Relaxed surfaces of ZrGe2Fe3 (P6/mmm)

Miller indices refer to the conventional cell with roughly a = 5.0 Å, c = 3.9 Å. A slab's termination, or an adsorbate's site, needn't be the most stable one. Unless it was free, the lattice is the bulk crystal's, which may come from another functional.

A (20-21) slab with H added as an adsorbate (36 Fe, 24 Ge, 1 H and 12 Zr atoms, net moment 0.4 μB), relaxed in r2SCAN with the first 37 atoms held:
73
Lattice="9.3065 0 0 -2.7933 9.8072 0 0 0 26.5225" pbc="T T F"
Zr 3.604 1.022 6.736
Ge 6.353 4.473 6.821
Ge 5.009 9.376 6.784
Fe 4.14 3.639 7.238
Fe 2.682 8.913 7.239
Fe 0.054 1.384 7.346
Ge 1.774 3.18 7.266
Ge 0.414 8.04 7.258
Fe -1.997 8.662 7.338
Fe -0.711 3.632 7.424
Fe -1.474 6.354 7.43
Zr 6.632 1.878 8.243
Zr 5.338 6.835 8.286
Ge 0.486 5.44 8.605
Ge 1.823 0.522 8.809
Fe 2.731 4.726 9.103
Fe 2.023 7.232 9.099
Fe 3.435 2.328 9.18
Fe 7.43 4.765 9.189
Fe 1.355 9.642 9.171
Fe 6.015 9.666 9.184
Ge 5.1 4.132 9.415
Ge 3.708 8.981 9.443
Zr 0.478 2.81 10.042
Zr -0.871 7.682 10.063
Ge 5.097 1.449 10.734
Ge 3.701 6.358 10.7
Fe 1.385 5.698 11.007
Fe 2.772 0.785 11.063
Fe 7.418 0.777 11.074
Fe 6.705 3.249 11.077
Fe 6.011 5.685 11.094
Fe 5.32 8.143 11.091
Ge 0.448 0.124 11.397
Ge -0.942 5.037 11.379
Zr 3.716 3.703 11.999
Zr 2.325 8.621 12.023
Ge 8.389 2.393 12.627
Ge 6.984 7.286 12.641
Fe 0.723 4.179 12.929
Fe 0.03 6.642 12.924
Fe -0.666 9.081 12.946
Fe 1.419 1.737 12.952
Fe 6.064 1.731 12.959
Fe 4.66 6.628 13.022
Ge 3.738 1.071 13.288
Ge 2.343 5.965 13.317
Zr 6.896 4.643 13.959
Zr 5.551 9.502 13.967
Ge 2.339 3.333 14.581
Ge 0.935 8.205 14.603
Fe 5.4 0.191 14.847
Fe 0.035 2.662 14.84
Fe -1.39 7.56 14.824
Fe 4.695 2.68 14.86
Fe 4.018 5.091 14.926
Fe 3.298 7.598 14.909
Ge 7.028 1.989 15.204
Ge 5.529 6.89 15.464
Zr 0.692 5.492 15.697
Zr 2.204 0.642 15.815
Fe 7.501 5.979 16.573
Fe 6.746 8.675 16.59
Fe 8.782 1.135 16.682
Fe 8.033 3.65 16.688
Ge 4.262 9.125 16.746
Fe 3.361 3.397 16.79
Ge 5.631 4.282 16.77
Fe 1.887 8.696 16.787
Ge 1.018 3.033 17.236
Ge -0.3 7.799 17.189
Zr 5.258 1.496 17.289
H 0.757 0.254 17.4

A (20-21) slab with H added as an adsorbate (36 Fe, 24 Ge, 1 H and 12 Zr atoms, net moment 0.2 μB), relaxed in r2SCAN with the first 37 atoms held:
73
Lattice="9.3065 0 0 -2.7933 9.8072 0 0 0 26.5225" pbc="T T F"
Zr 3.604 1.022 6.736
Ge 6.353 4.473 6.821
Ge 5.009 9.376 6.784
Fe 4.14 3.639 7.238
Fe 2.682 8.913 7.239
Fe 0.054 1.384 7.346
Ge 1.774 3.18 7.266
Ge 0.414 8.04 7.258
Fe -1.997 8.662 7.338
Fe -0.711 3.632 7.424
Fe -1.474 6.354 7.43
Zr 6.632 1.878 8.243
Zr 5.338 6.835 8.286
Ge 0.486 5.44 8.605
Ge 1.823 0.522 8.809
Fe 2.731 4.726 9.103
Fe 2.023 7.232 9.099
Fe 3.435 2.328 9.18
Fe 7.43 4.765 9.189
Fe 1.355 9.642 9.171
Fe 6.015 9.666 9.184
Ge 5.1 4.132 9.415
Ge 3.708 8.981 9.443
Zr 0.478 2.81 10.042
Zr -0.871 7.682 10.063
Ge 5.097 1.449 10.734
Ge 3.701 6.358 10.7
Fe 1.385 5.698 11.007
Fe 2.772 0.785 11.063
Fe 7.418 0.777 11.074
Fe 6.705 3.249 11.077
Fe 6.011 5.685 11.094
Fe 5.32 8.143 11.091
Ge 0.448 0.124 11.397
Ge -0.942 5.037 11.379
Zr 3.716 3.703 11.999
Zr 2.325 8.621 12.023
Ge 8.385 2.396 12.625
Ge 6.983 7.284 12.64
Fe 1.415 1.741 12.945
Fe 0.72 4.18 12.933
Fe 0.035 6.643 12.933
Fe -0.661 9.074 12.949
Fe 6.064 1.729 12.962
Fe 4.65 6.63 13.015
Ge 3.737 1.069 13.283
Ge 2.339 5.968 13.322
Zr 5.559 9.516 13.943
Zr 6.896 4.635 13.952
Ge 2.33 3.34 14.582
Ge 0.94 8.195 14.648
Fe 5.391 0.193 14.837
Fe 0.019 2.655 14.84
Fe -1.399 7.55 14.823
Fe 4.683 2.677 14.852
Fe 4.019 5.087 14.918
Fe 3.299 7.59 14.918
Ge 7.003 1.988 15.228
Ge 5.545 6.885 15.416
Zr 0.695 5.484 15.725
Zr 2.189 0.64 15.76
Fe 7.506 5.956 16.575
Fe 6.76 8.699 16.576
Ge 4.281 9.147 16.645
Fe 8.775 1.141 16.698
Fe 8.041 3.653 16.698
Fe 3.374 3.397 16.778
Ge 5.633 4.267 16.752
Fe 1.866 8.76 16.829
Ge 1.041 2.952 17.232
Ge -0.329 7.841 17.171
Zr 5.237 1.463 17.353
H 1.919 9.523 18.287

A (20-21) slab with O added as an adsorbate (36 Fe, 24 Ge, 1 O and 12 Zr atoms, net moment 1 μB), relaxed in r2SCAN with the first 37 atoms held:
73
Lattice="9.3065 0 0 -2.7933 9.8072 0 0 0 26.5225" pbc="T T F"
Zr 3.604 1.022 6.736
Ge 6.353 4.473 6.821
Ge 5.009 9.376 6.784
Fe 4.14 3.639 7.238
Fe 2.682 8.913 7.239
Fe 0.054 1.384 7.346
Ge 1.774 3.18 7.266
Ge 0.414 8.04 7.258
Fe -1.997 8.662 7.338
Fe -0.711 3.632 7.424
Fe -1.474 6.354 7.43
Zr 6.632 1.878 8.243
Zr 5.338 6.835 8.286
Ge 0.486 5.44 8.605
Ge 1.823 0.522 8.809
Fe 2.731 4.726 9.103
Fe 2.023 7.232 9.099
Fe 3.435 2.328 9.18
Fe 7.43 4.765 9.189
Fe 1.355 9.642 9.171
Fe 6.015 9.666 9.184
Ge 5.1 4.132 9.415
Ge 3.708 8.981 9.443
Zr 0.478 2.81 10.042
Zr -0.871 7.682 10.063
Ge 5.097 1.449 10.734
Ge 3.701 6.358 10.7
Fe 1.385 5.698 11.007
Fe 2.772 0.785 11.063
Fe 7.418 0.777 11.074
Fe 6.705 3.249 11.077
Fe 6.011 5.685 11.094
Fe 5.32 8.143 11.091
Ge 0.448 0.124 11.397
Ge -0.942 5.037 11.379
Zr 3.716 3.703 11.999
Zr 2.325 8.621 12.023
Ge 8.383 2.393 12.621
Ge 6.982 7.286 12.645
Fe 1.413 1.74 12.943
Fe 0.729 4.185 12.927
Fe 0.033 6.645 12.927
Fe -0.668 9.078 12.937
Fe 6.05 1.727 12.956
Fe 4.659 6.618 13.01
Ge 3.721 1.064 13.321
Ge 2.343 5.967 13.309
Zr 6.915 4.642 13.959
Zr 5.597 9.525 13.992
Ge 2.327 3.313 14.585
Ge 0.924 8.241 14.611
Fe 0.015 2.676 14.826
Fe 4.705 2.712 14.829
Fe -1.384 7.571 14.833
Fe 5.4 0.19 14.877
Fe 3.989 5.087 14.948
Fe 3.308 7.595 14.9
Ge 7.016 1.972 15.177
Ge 5.555 6.888 15.392
Zr 0.728 5.516 15.711
Zr 2.334 0.74 16.053
Fe 7.929 3.682 16.614
Fe 7.502 6.003 16.584
Fe 6.769 8.693 16.591
Fe 8.805 1.144 16.653
Fe 3.285 3.421 16.819
Ge 5.581 4.305 16.755
Fe 1.996 8.539 16.759
Ge 4.314 9.12 16.752
Ge 0.839 3.109 17.242
Ge -0.271 7.833 17.184
Zr 5.333 1.51 17.366
O 3.401 1.636 17.645

A (20-21) slab (36 Fe, 24 Ge and 12 Zr atoms), relaxed in r2SCAN with the first 37 atoms held:
72
Lattice="9.3065 0 0 -2.7933 9.8072 0 0 0 26.5225" pbc="T T F"
Zr 3.604 1.022 6.736
Ge 6.353 4.473 6.821
Ge 5.009 9.376 6.784
Fe 4.14 3.639 7.238
Fe 2.682 8.913 7.239
Fe 0.054 1.384 7.346
Ge 1.774 3.18 7.266
Ge 0.414 8.04 7.258
Fe -1.997 8.662 7.338
Fe -0.711 3.632 7.424
Fe -1.474 6.354 7.43
Zr 6.632 1.878 8.243
Zr 5.338 6.835 8.286
Ge 0.486 5.44 8.605
Ge 1.823 0.522 8.809
Fe 2.731 4.726 9.103
Fe 2.023 7.232 9.099
Fe 3.435 2.328 9.18
Fe 7.43 4.765 9.189
Fe 1.355 9.642 9.171
Fe 6.015 9.666 9.184
Ge 5.1 4.132 9.415
Ge 3.708 8.981 9.443
Zr 0.478 2.81 10.042
Zr -0.871 7.682 10.063
Ge 5.097 1.449 10.734
Ge 3.701 6.358 10.7
Fe 1.385 5.698 11.007
Fe 2.772 0.785 11.063
Fe 7.418 0.777 11.074
Fe 6.705 3.249 11.077
Fe 6.011 5.685 11.094
Fe 5.32 8.143 11.091
Ge 0.448 0.124 11.397
Ge -0.942 5.037 11.379
Zr 3.716 3.703 11.999
Zr 2.325 8.621 12.023
Ge 8.387 2.392 12.624
Ge 6.982 7.287 12.643
Fe 1.416 1.74 12.949
Fe 0.72 4.182 12.932
Fe 0.029 6.638 12.928
Fe -0.664 9.075 12.945
Fe 6.061 1.732 12.958
Fe 4.655 6.625 13.015
Ge 3.738 1.068 13.288
Ge 2.341 5.967 13.323
Zr 6.915 4.644 13.962
Zr 5.566 9.514 13.982
Ge 2.333 3.343 14.58
Ge 0.941 8.191 14.608
Fe 5.4 0.188 14.843
Fe 0.026 2.659 14.837
Fe -1.39 7.558 14.834
Fe 4.685 2.681 14.852
Fe 4.016 5.092 14.926
Fe 3.308 7.597 14.923
Ge 7.011 1.996 15.207
Ge 5.553 6.883 15.417
Zr 0.706 5.49 15.739
Zr 2.199 0.638 15.78
Fe 7.516 5.972 16.592
Fe 6.754 8.693 16.597
Fe 8.778 1.131 16.671
Fe 8.035 3.66 16.684
Fe 3.358 3.405 16.785
Ge 5.624 4.288 16.765
Fe 1.897 8.689 16.787
Ge 4.267 9.138 16.757
Ge 1.028 2.951 17.239
Ge -0.313 7.85 17.208
Zr 5.244 1.498 17.287
